Relaxed structures from a DFT study of Cu on Si's site at the Si core of the basal 90° Shockley partial in SiC (P63mc)

They can include metastable forms and reference structures, such as a clean host or a free molecule. Learned potentials proposed many of the starting structures, and made any amorphous part.

The defect in the dipole's cell (C448CuSi447, charge +1), relaxed in r2SCAN:
896
Lattice="19.5527 -20.1928 -1.5565 17.7566 20.1928 1.5522 0 0 12.3107" pbc="T T T"
Si 8.974 -2.384 -0.181
C 8.889 -5.501 -0.062
C 17.562 -17.965 -0.006
Si 19.362 -17.342 -0.002
C 19.448 -15.45 -0.006
Si 15.937 -14.791 -0.007
Si 21.239 -14.825 -0.007
C 15.968 -12.903 -0.008
C 21.28 -12.922 -0.009
Si 14.206 -12.27 -0.011
Si 19.51 -12.288 -0.008
Si 24.851 -12.313 -0.017
C 14.204 -10.398 -0.012
C 19.519 -10.396 -0.008
C 24.864 -10.4 -0.012
Si 12.429 -9.785 -0.018
Si 17.742 -9.765 -0.009
Si 23.083 -9.758 -0.008
Si 28.432 -9.766 -0.017
C 12.412 -7.913 -0.02
C 17.721 -7.873 -0.006
C 23.077 -7.845 -0.004
C 28.44 -7.835 -0.016
Si 8.883 -7.349 -0.037
Si 14.172 -7.279 -0.01
Si 19.49 -7.242 -0.003
Si 24.86 -7.202 -0.006
Si 30.232 -7.213 -0.016
C 14.131 -5.403 -0.003
C 19.438 -5.352 0.003
C 24.837 -5.287 0
C 30.256 -5.293 -0.017
Si 10.644 -4.884 -0.016
Si 5.407 -4.81 -0.019
Si 15.876 -4.747 0.002
Si 21.202 -4.71 0.003
Si 32.078 -4.697 -0.008
Si 26.627 -4.62 -0.009
C 10.653 -3.054 -0.003
C 5.488 -2.925 -0.014
C 15.778 -2.856 0.013
C 21.088 -2.816 0.011
C 32.156 -2.79 -0.006
C 26.593 -2.671 -0.009
Si 13.991 -2.253 0.013
Si 3.787 -2.238 0.016
Si 19.268 -2.2 0.013
Si 24.703 -2.129 0.026
Si 30.373 -2.134 -0.01
C 13.791 -0.365 0.038
C 19.055 -0.315 0.025
C 35.979 -0.302 0.015
C 30.658 -0.235 0.015
Si 0.484 0.323 0.025
Si 17.244 0.311 0.029
Si 22.58 0.364 0.027
C 4.051 -0.345 0.078
C 24.472 -0.24 0.062
Si 5.93 0.243 0.129
Si 11.994 0.229 0.079
Si 9.406 0.205 1.208
C 8.07 -3.026 1.366
C 8.968 2.095 1.418
C 20.224 -17.98 1.539
Si 22.036 -17.362 1.542
C 22.115 -15.467 1.533
C 16.801 -15.432 1.531
Si 23.917 -14.852 1.526
Si 18.582 -14.807 1.532
C 13.323 -12.882 1.526
C 18.621 -12.912 1.53
C 23.951 -12.941 1.524
Si 16.857 -12.278 1.529
Si 22.177 -12.297 1.529
C 11.549 -10.404 1.521
C 16.859 -10.396 1.529
C 22.19 -10.396 1.53
C 27.538 -10.411 1.522
Si 9.772 -9.801 1.516
Si 15.085 -9.771 1.527
Si 20.408 -9.762 1.532
Si 25.759 -9.759 1.527
C 9.765 -7.938 1.508
C 15.064 -7.89 1.528
C 20.392 -7.862 1.535
C 25.761 -7.835 1.532
Si 11.53 -7.321 1.525
Si 16.825 -7.255 1.533
Si 22.168 -7.228 1.536
Si 27.546 -7.193 1.525
C 6.255 -5.454 1.517
C 11.509 -5.461 1.532
C 16.775 -5.37 1.54
C 22.122 -5.331 1.54
C 27.551 -5.268 1.522
Si 8.028 -4.874 1.459
Si 13.243 -4.784 1.535
Si 18.529 -4.726 1.543
Si 23.895 -4.68 1.537
Si 29.373 -4.658 1.533
C 2.883 -2.87 1.546
C 23.79 -2.78 1.54
C 29.433 -2.748 1.537
Si 6.371 -2.357 1.53
Si 11.397 -2.309 1.532
Si 21.949 -2.179 1.547
Si 33.098 -2.177 1.545
Si 27.625 -2.099 1.513
C 30.078 2.304 1.543
C 24.94 2.367 1.546
Si 5.179 2.796 1.549
Si 10.754 2.757 1.521
Si 21.479 2.868 1.548
Si 31.852 2.905 1.547
Si 26.68 3.012 1.512
C 5.246 4.696 1.54
C 10.689 4.659 1.536
C 16.071 4.712 1.549
C 21.402 4.75 1.542
C 31.918 4.784 1.542
C 26.663 4.863 1.53
Si 7.055 5.306 1.512
Si 12.471 5.314 1.544
Si 17.84 5.355 1.547
Si 23.151 5.405 1.535
Si 28.428 5.465 1.535
C 7.076 7.228 1.529
C 12.444 7.225 1.544
C 17.8 7.251 1.545
C 23.122 7.283 1.535
C 28.427 7.327 1.536
Si 10.654 7.851 1.54
Si 16.013 7.869 1.546
Si 21.343 7.889 1.54
Si 26.651 7.922 1.529
C 10.657 9.77 1.543
C 16.006 9.765 1.546
C 21.329 9.766 1.541
C 26.644 9.78 1.529
Si 14.228 10.401 1.546
Si 19.558 10.397 1.544
Si 24.867 10.387 1.534
C 14.249 12.311 1.549
C 19.571 12.288 1.546
C 24.865 12.254 1.533
Si 16.038 12.93 1.549
Si 21.346 12.9 1.543
C 21.387 14.782 1.545
C 13.169 -2.894 1.55
C 18.418 -2.832 1.553
Si 16.614 -2.216 1.556
C 11.157 -0.42 1.6
C 1.336 -0.317 1.559
C 16.401 -0.331 1.577
C 21.723 -0.292 1.55
C 28.107 -0.262 1.593
C 33.306 -0.278 1.555
Si 3.147 0.303 1.574
Si 14.576 0.285 1.596
Si 19.909 0.329 1.552
Si 35.137 0.339 1.554
Si 29.858 0.438 1.565
C 3.347 2.194 1.557
C 14.387 2.178 1.559
C 19.738 2.22 1.551
Si 16.159 2.822 1.555
C 16.09 14.827 1.554
Si 17.887 15.451 1.554
C 17.993 17.349 1.562
Si 16.242 17.994 1.563
Si 25.083 0.532 1.651
C 6.742 -0.522 1.764
C 8.275 -0.525 2.477
Si 8.807 -2.356 2.91
Si 27.226 0.575 2.899
Si 8.882 -7.336 3.043
C 8.878 -5.476 3.021
Si 26.612 -4.633 3.047
C 26.55 -2.701 3.008
Si 7.941 2.718 2.977
C 7.953 4.641 3.03
C 17.57 -17.963 3.071
Si 19.363 -17.34 3.075
C 19.449 -15.448 3.071
Si 15.95 -14.776 3.07
Si 21.239 -14.822 3.071
C 15.976 -12.894 3.068
C 21.28 -12.921 3.068
Si 14.209 -12.27 3.065
Si 19.51 -12.287 3.07
Si 24.853 -12.315 3.061
C 14.207 -10.4 3.065
C 19.519 -10.395 3.071
C 24.865 -10.402 3.066
Si 12.432 -9.789 3.061
Si 17.742 -9.765 3.07
Si 23.083 -9.76 3.07
Si 28.432 -9.765 3.062
C 12.418 -7.922 3.059
C 17.721 -7.872 3.072
C 23.075 -7.848 3.074
C 28.44 -7.833 3.066
Si 14.174 -7.28 3.065
Si 19.49 -7.241 3.075
Si 24.855 -7.205 3.072
Si 30.231 -7.209 3.074
C 14.135 -5.404 3.07
C 19.439 -5.35 3.081
C 24.826 -5.292 3.074
C 30.254 -5.285 3.083
Si 5.407 -4.816 3.067
Si 10.618 -4.828 3.053
Si 15.876 -4.745 3.079
Si 21.204 -4.708 3.082
Si 32.075 -4.691 3.077
C 5.492 -2.938 3.077
C 10.575 -2.934 3.062
C 15.774 -2.852 3.09
C 21.095 -2.811 3.091
C 32.15 -2.782 3.088
Si 3.781 -2.247 3.086
Si 13.982 -2.246 3.095
Si 19.274 -2.199 3.092
Si 24.651 -2.134 3.071
Si 30.365 -2.103 3.096
C 3.966 -0.349 3.117
C 19.078 -0.312 3.098
C 24.286 -0.261 3.127
C 35.995 -0.302 3.086
C 30.637 -0.209 3.131
Si 0.499 0.322 3.101
Si 17.262 0.312 3.102
Si 22.508 0.359 3.104
Si 32.485 0.378 3.104
C 6.065 2.131 3.073
C 11.665 2.12 3.093
C 17.08 2.204 3.092
C 22.358 2.248 3.092
C 32.694 2.26 3.083
C 27.518 2.381 3.063
Si 13.457 2.782 3.097
Si 18.833 2.842 3.089
Si 24.075 2.934 3.098
Si 34.478 2.872 3.085
Si 29.275 2.975 3.081
C 13.379 4.681 3.086
C 18.746 4.729 3.085
C 24.033 4.801 3.082
C 29.293 4.836 3.074
Si 9.759 5.277 3.069
Si 15.159 5.335 3.088
Si 20.503 5.374 3.082
Si 31.065 5.437 3.081
Si 25.78 5.459 3.068
C 9.757 7.206 3.078
C 15.123 7.238 3.085
C 20.465 7.262 3.079
C 25.768 7.321 3.07
Si 7.977 7.859 3.071
Si 13.333 7.859 3.085
Si 18.684 7.879 3.082
Si 23.992 7.91 3.073
Si 29.311 7.928 3.075
C 13.332 9.766 3.085
C 18.672 9.766 3.083
C 23.982 9.774 3.074
Si 11.553 10.415 3.083
Si 16.898 10.399 3.084
Si 22.21 10.394 3.079
C 11.567 12.342 3.086
C 16.917 12.298 3.086
C 22.216 12.273 3.081
Si 13.364 12.95 3.087
Si 18.698 12.919 3.086
Si 23.989 12.872 3.073
C 18.75 14.809 3.09
C 13.405 14.855 3.092
Si 20.536 15.429 3.087
Si 15.216 15.468 3.093
C 15.312 17.37 3.1
Si 18.906 17.98 3.101
C 13.704 -0.365 3.15
Si 5.762 0.241 3.152
Si 11.823 0.22 3.195
Si 8.339 0.214 4.299
C 8.056 -3.004 4.5
C 26.851 -0.243 4.525
C 8.795 2.081 4.508
C 20.221 -17.978 4.615
Si 22.032 -17.359 4.617
C 22.114 -15.465 4.609
C 16.804 -15.431 4.609
Si 23.917 -14.851 4.601
Si 18.584 -14.806 4.611
C 13.325 -12.878 4.604
C 18.622 -12.912 4.609
C 23.951 -12.94 4.6
Si 16.857 -12.278 4.609
Si 22.177 -12.297 4.606
C 11.549 -10.405 4.599
C 16.859 -10.396 4.609
C 22.189 -10.396 4.609
C 27.538 -10.413 4.599
Si 9.773 -9.802 4.591
Si 15.084 -9.771 4.605
Si 20.408 -9.762 4.61
Si 25.759 -9.759 4.605
C 9.765 -7.94 4.582
C 15.063 -7.888 4.607
C 20.393 -7.86 4.613
C 25.759 -7.834 4.609
Si 11.528 -7.318 4.589
Si 16.825 -7.254 4.611
Si 22.169 -7.226 4.614
Si 27.543 -7.187 4.603
C 6.256 -5.46 4.599
C 11.508 -5.455 4.585
C 16.774 -5.369 4.617
C 22.126 -5.326 4.62
C 27.532 -5.251 4.601
Si 8.02 -4.865 4.558
Si 13.249 -4.795 4.609
Si 18.529 -4.725 4.621
Si 23.902 -4.675 4.622
Si 29.334 -4.611 4.612
C 2.885 -2.864 4.626
C 13.184 -2.916 4.622
C 18.418 -2.832 4.629
C 23.812 -2.767 4.636
C 29.328 -2.627 4.619
Si 11.416 -2.363 4.633
Si 6.374 -2.298 4.613
Si 16.616 -2.216 4.63
Si 21.955 -2.176 4.635
Si 33.123 -2.176 4.616
Si 27.374 -2.078 4.576
C 16.417 -0.33 4.638
C 33.354 -0.282 4.616
Si 19.904 0.33 4.647
Si 35.154 0.339 4.621
C 3.361 2.188 4.641
C 14.404 2.18 4.631
C 19.728 2.22 4.632
C 24.959 2.291 4.623
C 30.145 2.4 4.62
Si 10.685 2.684 4.605
Si 5.199 2.781 4.633
Si 16.167 2.824 4.63
Si 21.466 2.868 4.63
Si 31.895 2.945 4.622
Si 26.662 3.001 4.597
C 10.655 4.618 4.615
C 5.253 4.686 4.62
C 16.076 4.714 4.625
C 21.397 4.751 4.622
C 31.941 4.814 4.62
C 26.659 4.852 4.602
Si 7.062 5.292 4.592
Si 12.453 5.294 4.622
Si 17.843 5.356 4.624
Si 23.14 5.42 4.614
Si 28.424 5.463 4.611
C 7.078 7.22 4.606
C 12.436 7.214 4.621
C 17.802 7.251 4.622
C 23.116 7.293 4.612
C 28.425 7.326 4.612
Si 10.652 7.851 4.617
Si 16.015 7.87 4.623
Si 21.339 7.893 4.618
Si 26.65 7.926 4.608
C 10.657 9.771 4.62
C 16.007 9.765 4.623
C 21.327 9.769 4.618
C 26.643 9.782 4.606
Si 14.23 10.402 4.622
Si 19.556 10.398 4.622
Si 24.867 10.391 4.612
C 14.25 12.31 4.624
C 19.569 12.288 4.624
C 24.866 12.259 4.61
Si 16.039 12.93 4.625
Si 21.345 12.9 4.621
C 16.092 14.826 4.628
C 21.386 14.781 4.624
Si 17.889 15.451 4.63
C 17.997 17.35 4.638
Si 16.248 17.994 4.638
C 6.591 -0.402 4.694
C 1.348 -0.316 4.652
C 21.718 -0.293 4.658
Si 3.173 0.298 4.675
Si 14.602 0.288 4.651
Si 25.1 0.396 4.672
Si 29.972 0.551 4.737
C 11.028 -0.533 4.843
C 9.484 -0.553 5.518
Si 27.874 0.575 5.806
Si 8.974 -2.384 5.975
Si 15.938 -14.791 6.145
Si 21.241 -14.824 6.15
C 15.968 -12.903 6.146
C 21.281 -12.922 6.147
Si 14.206 -12.27 6.144
Si 19.511 -12.287 6.148
Si 24.851 -12.313 6.139
C 14.204 -10.398 6.144
C 19.52 -10.396 6.149
C 24.864 -10.401 6.144
Si 12.429 -9.785 6.138
Si 17.742 -9.764 6.148
Si 23.083 -9.759 6.147
Si 28.432 -9.767 6.138
C 12.412 -7.913 6.136
C 28.441 -7.836 6.139
Si 8.882 -7.349 6.119
Si 14.172 -7.279 6.146
Si 30.234 -7.213 6.136
C 8.889 -5.501 6.094
C 30.261 -5.293 6.133
Si 10.644 -4.884 6.139
Si 5.407 -4.81 6.136
Si 32.086 -4.701 6.145
C 5.487 -2.924 6.141
C 32.178 -2.803 6.145
Si 30.41 -2.117 6.149
C 11.693 2.121 6.149
C 27.529 2.384 6.104
Si 7.952 2.722 6.096
Si 24.064 2.94 6.149
Si 29.278 3.01 6.146
C 7.957 4.644 6.13
C 24.03 4.808 6.142
Si 9.759 5.28 6.149
Si 25.777 5.462 6.138
C 25.768 7.323 6.145
Si 7.977 7.859 6.148
C 17.571 -17.965 6.155
Si 19.366 -17.341 6.156
C 19.45 -15.449 6.151
C 17.721 -7.872 6.15
C 23.075 -7.847 6.152
Si 19.49 -7.241 6.153
Si 24.857 -7.205 6.15
C 14.132 -5.403 6.152
C 19.437 -5.351 6.158
C 24.831 -5.293 6.157
Si 15.877 -4.746 6.157
Si 21.201 -4.708 6.161
Si 26.619 -4.632 6.153
C 10.653 -3.054 6.152
C 15.779 -2.855 6.169
C 21.088 -2.813 6.169
C 26.568 -2.698 6.162
Si 13.992 -2.253 6.168
Si 3.786 -2.237 6.171
Si 19.268 -2.199 6.17
Si 24.679 -2.124 6.195
C 13.792 -0.365 6.194
C 4.049 -0.345 6.233
C 19.059 -0.314 6.182
C 35.985 -0.302 6.169
C 24.389 -0.241 6.246
C 30.819 -0.248 6.191
Si 11.995 0.229 6.234
Si 0.487 0.324 6.18
Si 17.246 0.312 6.184
Si 22.553 0.361 6.202
Si 32.565 0.364 6.169
C 6.096 2.14 6.189
C 17.074 2.204 6.174
C 22.355 2.247 6.165
C 32.71 2.257 6.16
Si 13.469 2.794 6.161
Si 18.83 2.842 6.172
Si 34.486 2.874 6.165
C 13.385 4.687 6.161
C 18.745 4.729 6.165
C 29.299 4.858 6.156
Si 15.163 5.337 6.162
Si 20.502 5.375 6.162
Si 31.07 5.444 6.156
C 9.758 7.209 6.155
C 15.125 7.239 6.161
C 20.465 7.263 6.158
Si 13.335 7.857 6.159
Si 18.684 7.879 6.161
Si 23.992 7.911 6.151
Si 29.311 7.928 6.153
C 13.334 9.764 6.16
C 18.672 9.766 6.161
C 23.982 9.775 6.151
Si 11.555 10.411 6.159
Si 16.898 10.399 6.162
Si 22.209 10.394 6.157
C 11.573 12.331 6.16
C 16.917 12.298 6.164
C 22.215 12.272 6.158
Si 13.367 12.946 6.162
Si 18.698 12.919 6.164
Si 23.99 12.869 6.152
C 13.413 14.848 6.164
C 18.75 14.81 6.167
Si 20.537 15.431 6.166
Si 15.222 15.465 6.168
C 15.328 17.364 6.174
Si 18.907 17.98 6.181
Si 5.929 0.244 6.284
Si 9.406 0.205 7.363
C 8.07 -3.026 7.522
C 28.186 -0.249 7.463
Si 8.028 -4.874 7.614
Si 27.664 -2.102 7.622
C 8.968 2.095 7.574
Si 26.654 3.01 7.641
C 20.225 -17.98 7.698
Si 22.036 -17.362 7.699
C 22.116 -15.467 7.69
C 16.796 -15.435 7.686
Si 23.918 -14.852 7.682
Si 18.58 -14.808 7.687
C 13.321 -12.888 7.68
C 18.619 -12.913 7.686
C 23.951 -12.941 7.68
Si 16.854 -12.281 7.684
Si 22.177 -12.297 7.685
C 11.55 -10.406 7.677
C 16.858 -10.398 7.685
C 22.19 -10.396 7.686
C 27.539 -10.412 7.677
Si 9.773 -9.802 7.671
Si 15.084 -9.772 7.683
Si 20.408 -9.762 7.688
Si 25.759 -9.759 7.682
C 9.765 -7.939 7.664
C 15.064 -7.891 7.683
C 20.392 -7.862 7.691
C 25.761 -7.836 7.687
Si 11.53 -7.321 7.681
Si 16.825 -7.255 7.689
Si 22.167 -7.228 7.692
Si 27.548 -7.197 7.68
C 6.255 -5.454 7.673
C 11.509 -5.461 7.687
C 16.775 -5.369 7.695
C 22.121 -5.331 7.697
C 27.557 -5.275 7.676
Si 13.243 -4.784 7.69
Si 18.529 -4.725 7.699
Si 23.894 -4.679 7.697
Si 29.383 -4.668 7.685
C 2.883 -2.87 7.702
C 13.17 -2.894 7.705
C 18.418 -2.832 7.71
C 23.785 -2.782 7.707
C 29.455 -2.768 7.685
Si 6.37 -2.357 7.686
Si 11.397 -2.309 7.688
Si 16.614 -2.216 7.712
Si 21.947 -2.176 7.71
Si 33.115 -2.181 7.697
C 1.335 -0.316 7.716
C 16.402 -0.33 7.733
C 21.714 -0.292 7.727
C 33.351 -0.284 7.727
Si 3.147 0.303 7.73
Si 19.907 0.329 7.718
Si 35.158 0.337 7.719
Si 29.935 0.396 7.674
C 3.348 2.194 7.713
C 14.388 2.178 7.715
C 19.733 2.22 7.71
C 30.085 2.288 7.673
C 24.91 2.392 7.689
Si 5.179 2.796 7.705
Si 10.754 2.757 7.677
Si 16.159 2.821 7.712
Si 21.474 2.866 7.71
Si 31.857 2.9 7.687
C 5.246 4.696 7.695
C 10.689 4.659 7.691
C 16.072 4.712 7.704
C 21.4 4.75 7.7
C 31.919 4.782 7.693
C 26.663 4.859 7.666
Si 7.055 5.306 7.668
Si 12.471 5.314 7.7
Si 17.841 5.355 7.703
Si 23.147 5.409 7.694
Si 28.423 5.469 7.688
C 7.076 7.228 7.684
C 12.444 7.225 7.699
C 17.8 7.25 7.7
C 23.12 7.286 7.691
C 28.426 7.329 7.692
Si 10.655 7.851 7.695
Si 16.014 7.869 7.701
Si 21.342 7.89 7.696
Si 26.65 7.924 7.686
C 10.658 9.77 7.697
C 16.007 9.765 7.701
C 21.328 9.767 7.696
C 26.644 9.782 7.685
Si 14.229 10.401 7.701
Si 19.557 10.397 7.699
Si 24.866 10.388 7.69
C 14.249 12.309 7.702
C 19.57 12.288 7.702
C 24.865 12.254 7.689
Si 16.039 12.929 7.704
Si 21.346 12.901 7.698
C 16.091 14.824 7.708
C 21.387 14.782 7.701
Si 17.888 15.45 7.708
C 17.996 17.348 7.717
Si 16.248 17.993 7.716
C 11.157 -0.42 7.755
Si 14.576 0.285 7.751
Si 25.093 0.541 7.817
C 6.742 -0.522 7.919
C 8.275 -0.525 8.632
Si 27.204 0.55 8.793
C 26.582 -2.69 9.145
Si 8.807 -2.356 9.065
Si 7.941 2.718 9.132
C 17.559 -17.965 9.229
Si 19.359 -17.341 9.231
C 19.445 -15.449 9.227
Si 15.94 -14.788 9.223
Si 21.237 -14.823 9.226
C 15.97 -12.903 9.223
C 21.279 -12.922 9.224
Si 14.206 -12.273 9.22
Si 19.509 -12.288 9.225
Si 24.853 -12.315 9.216
C 14.206 -10.403 9.22
C 19.519 -10.396 9.226
C 24.866 -10.402 9.221
Si 12.432 -9.79 9.216
Si 17.741 -9.766 9.225
Si 23.084 -9.759 9.225
Si 28.432 -9.766 9.218
C 12.418 -7.923 9.214
C 17.721 -7.873 9.228
C 23.077 -7.847 9.229
C 28.441 -7.836 9.221
Si 8.882 -7.336 9.199
Si 14.174 -7.281 9.221
Si 19.49 -7.242 9.231
Si 24.858 -7.204 9.226
Si 30.234 -7.216 9.228
C 8.878 -5.477 9.177
C 14.134 -5.404 9.225
C 19.439 -5.351 9.237
C 24.832 -5.29 9.229
C 30.261 -5.3 9.236
Si 5.407 -4.816 9.222
Si 10.618 -4.828 9.208
Si 15.875 -4.745 9.234
Si 21.203 -4.708 9.239
Si 32.081 -4.7 9.23
Si 26.622 -4.627 9.195
C 5.492 -2.939 9.232
C 10.575 -2.934 9.217
C 15.773 -2.852 9.246
C 32.162 -2.791 9.238
Si 3.781 -2.247 9.241
Si 13.982 -2.246 9.25
Si 24.667 -2.119 9.226
Si 30.377 -2.141 9.241
C 6.065 2.131 9.228
C 11.665 2.12 9.248
C 17.08 2.204 9.25
C 32.682 2.255 9.237
C 27.509 2.365 9.152
Si 18.834 2.842 9.248
Si 24.077 2.938 9.245
Si 34.474 2.871 9.239
Si 29.248 2.958 9.193
C 7.953 4.641 9.185
C 13.379 4.681 9.242
C 18.747 4.729 9.242
C 24.034 4.804 9.24
C 29.292 4.823 9.221
Si 9.759 5.277 9.225
Si 15.159 5.334 9.243
Si 20.504 5.374 9.239
Si 25.785 5.446 9.218
Si 31.059 5.43 9.228
C 9.758 7.206 9.233
C 15.123 7.238 9.241
C 20.466 7.262 9.236
C 25.771 7.312 9.224
Si 7.977 7.859 9.226
Si 13.334 7.858 9.24
Si 18.684 7.879 9.238
Si 23.994 7.906 9.23
Si 29.31 7.926 9.23
C 13.332 9.766 9.24
C 18.672 9.766 9.238
C 23.983 9.772 9.23
Si 11.553 10.414 9.237
Si 16.898 10.399 9.24
Si 22.211 10.393 9.234
C 11.568 12.339 9.238
C 16.917 12.298 9.242
C 22.216 12.272 9.236
Si 13.366 12.946 9.242
Si 18.698 12.918 9.242
Si 23.989 12.871 9.228
C 13.41 14.849 9.246
C 18.75 14.809 9.245
Si 20.536 15.428 9.243
Si 15.22 15.464 9.247
C 21.093 -2.812 9.251
Si 19.273 -2.199 9.25
C 13.704 -0.365 9.306
C 3.966 -0.349 9.273
C 19.074 -0.313 9.26
C 24.301 -0.255 9.306
C 36.001 -0.304 9.256
C 30.632 -0.239 9.273
Si 5.763 0.241 9.308
Si 0.502 0.321 9.263
Si 17.261 0.312 9.261
Si 22.531 0.353 9.279
Si 32.505 0.373 9.252
C 22.361 2.246 9.252
Si 13.456 2.782 9.253
C 15.323 17.365 9.255
Si 18.906 17.979 9.257
Si 11.823 0.22 9.35
C 27.085 -0.224 10.474
Si 8.339 0.214 10.454
Si 9.773 -9.804 10.746
C 9.766 -7.942 10.736
Si 11.528 -7.319 10.744
C 11.508 -5.455 10.74
Si 8.02 -4.865 10.713
C 8.056 -3.005 10.655
Si 27.444 -2.064 10.704
C 8.796 2.081 10.663
Si 26.693 2.957 10.737
Si 7.062 5.292 10.747
C 20.219 -17.979 10.77
Si 22.031 -17.36 10.772
C 22.113 -15.465 10.764
C 16.795 -15.435 10.764
Si 23.916 -14.851 10.756
Si 18.579 -14.809 10.766
C 13.326 -12.882 10.76
C 18.619 -12.914 10.764
C 23.951 -12.94 10.756
Si 16.853 -12.281 10.763
Si 22.176 -12.297 10.762
C 11.55 -10.408 10.754
C 16.858 -10.398 10.763
C 22.19 -10.395 10.764
C 27.538 -10.413 10.754
Si 15.084 -9.772 10.76
Si 20.409 -9.762 10.765
Si 25.76 -9.759 10.76
C 15.062 -7.889 10.761
C 20.394 -7.86 10.768
C 25.76 -7.834 10.764
Si 16.824 -7.255 10.766
Si 22.171 -7.225 10.769
Si 27.543 -7.187 10.757
C 6.256 -5.46 10.754
C 16.773 -5.37 10.772
C 22.129 -5.326 10.774
C 27.536 -5.251 10.752
Si 13.249 -4.796 10.764
Si 18.528 -4.726 10.776
Si 23.907 -4.672 10.774
Si 29.341 -4.628 10.761
C 2.885 -2.864 10.782
C 13.184 -2.916 10.777
C 18.416 -2.833 10.785
C 23.822 -2.767 10.789
C 29.349 -2.667 10.762
Si 11.416 -2.363 10.788
Si 6.375 -2.298 10.768
Si 16.615 -2.217 10.785
Si 21.961 -2.177 10.791
Si 33.114 -2.18 10.775
C 6.592 -0.402 10.849
C 1.35 -0.317 10.811
C 16.413 -0.331 10.794
C 21.72 -0.295 10.819
C 33.326 -0.282 10.785
Si 3.175 0.298 10.832
Si 14.601 0.287 10.806
Si 19.908 0.328 10.806
Si 35.144 0.338 10.785
Si 25.233 0.411 10.792
Si 29.97 0.53 10.804
C 3.362 2.188 10.797
C 14.403 2.18 10.787
C 19.734 2.22 10.79
C 24.981 2.288 10.765
C 30.08 2.351 10.762
Si 10.685 2.684 10.76
Si 5.199 2.781 10.789
Si 16.166 2.825 10.786
Si 21.474 2.867 10.785
Si 31.867 2.925 10.77
C 10.655 4.618 10.77
C 5.253 4.686 10.776
C 16.076 4.714 10.781
C 21.4 4.751 10.779
C 26.671 4.831 10.75
C 31.92 4.794 10.772
Si 12.454 5.294 10.777
Si 17.843 5.357 10.78
Si 23.146 5.417 10.772
Si 28.428 5.45 10.763
C 7.079 7.22 10.762
C 12.436 7.214 10.777
C 17.801 7.251 10.778
C 23.118 7.29 10.77
C 28.428 7.317 10.767
Si 10.653 7.851 10.773
Si 16.015 7.87 10.778
Si 21.341 7.892 10.774
Si 26.653 7.919 10.762
C 10.658 9.77 10.775
C 16.007 9.765 10.778
C 21.328 9.768 10.774
C 26.644 9.777 10.762
Si 14.23 10.402 10.778
Si 19.557 10.397 10.777
Si 24.869 10.388 10.767
C 14.25 12.31 10.781
C 19.57 12.287 10.78
C 24.867 12.257 10.766
Si 16.039 12.929 10.782
Si 21.345 12.899 10.776
C 16.092 14.825 10.786
C 21.386 14.78 10.78
Si 17.889 15.45 10.786
C 17.998 17.349 10.795
Si 16.25 17.993 10.796
C 11.027 -0.533 10.999
C 9.484 -0.553 11.674
Cu 27.746 0.475 12.109
Si 32.505 0.376 12.319
C 6.097 2.14 12.345
C 11.692 2.121 12.304
C 17.075 2.204 12.329
C 22.377 2.247 12.32
C 32.679 2.257 12.313
C 27.53 2.446 12.301
Si 7.952 2.722 12.251
Si 13.469 2.794 12.316
Si 18.831 2.843 12.326
Si 24.094 2.927 12.294
Si 34.471 2.872 12.319
Si 29.259 2.987 12.322
C 7.957 4.644 12.285
C 13.384 4.687 12.317
C 18.745 4.729 12.32
C 24.042 4.796 12.301
C 29.303 4.847 12.31
Si 9.759 5.281 12.304
Si 15.162 5.338 12.318
Si 20.503 5.375 12.316
Si 25.79 5.446 12.291
Si 31.067 5.439 12.314
C 9.758 7.209 12.31
C 15.125 7.239 12.317
C 20.465 7.262 12.313
C 25.773 7.312 12.299
Si 7.977 7.859 12.304
Si 13.335 7.857 12.315
Si 18.684 7.879 12.316
Si 23.996 7.906 12.306
Si 29.311 7.924 12.307
C 13.334 9.764 12.316
C 18.672 9.766 12.316
C 23.984 9.772 12.307
Si 11.555 10.41 12.315
Si 16.898 10.399 12.318
Si 22.211 10.392 12.312
C 11.573 12.33 12.318
C 16.916 12.299 12.32
C 22.216 12.271 12.314
Si 13.367 12.946 12.32
Si 18.698 12.919 12.32
Si 23.99 12.868 12.307
C 13.412 14.85 12.324
C 18.75 14.81 12.324
Si 20.537 15.431 12.322
Si 15.22 15.465 12.325
C 15.321 17.367 12.332
Si 18.907 17.98 12.338
